Relaxed structures from a DFT study of a free-standing (110) film of 6 cation layers cut from rutile (P42/mnm) GeO2; bare

They can include metastable forms, forms that only their symmetry keeps from distorting, and reference structures, such as a clean host or a free molecule. Many lattices were held, and may come from another functional. Learned potentials proposed many of the starting structures, and made any amorphous part.

A film (12 Ge and 24 O atoms), relaxed in r2SCAN+rVV10:
36
Lattice="2.8746 0 0 0 6.2284 0 0 0 32.1" pbc="T T F"
O 0.017 3.091 6.982
O 1.452 1.131 8.12
Ge 1.454 3.089 8.054
O 1.452 5.046 8.127
Ge 0.015 6.203 8.41
O 0.013 3.088 9.428
O 0.012 6.211 10.211
Ge 0.011 3.096 11.286
O 1.448 1.872 11.373
O 1.449 4.321 11.366
Ge 1.449 6.211 11.456
O 0.011 6.21 12.626
O 0.01 3.104 13.244
Ge 1.446 3.105 14.446
O 1.447 1.198 14.501
O 1.447 5.01 14.506
Ge 0.009 6.219 14.545
O 0.009 3.104 15.671
O 0.009 6.221 16.429
O 1.446 1.899 17.597
Ge 0.009 3.107 17.555
O 1.446 4.315 17.596
Ge 1.445 6.222 17.654
O 0.008 6.22 18.856
O 0.009 3.107 19.474
Ge 1.446 3.107 20.644
O 1.446 1.217 20.731
O 1.446 4.996 20.731
Ge 0.009 6.221 20.814
O 0.009 3.106 21.889
O 0.01 6.22 22.672
Ge 0.009 3.106 23.69
O 1.447 1.949 23.977
O 1.447 4.263 23.977
Ge 1.448 6.221 24.046
O 0.01 6.22 25.118
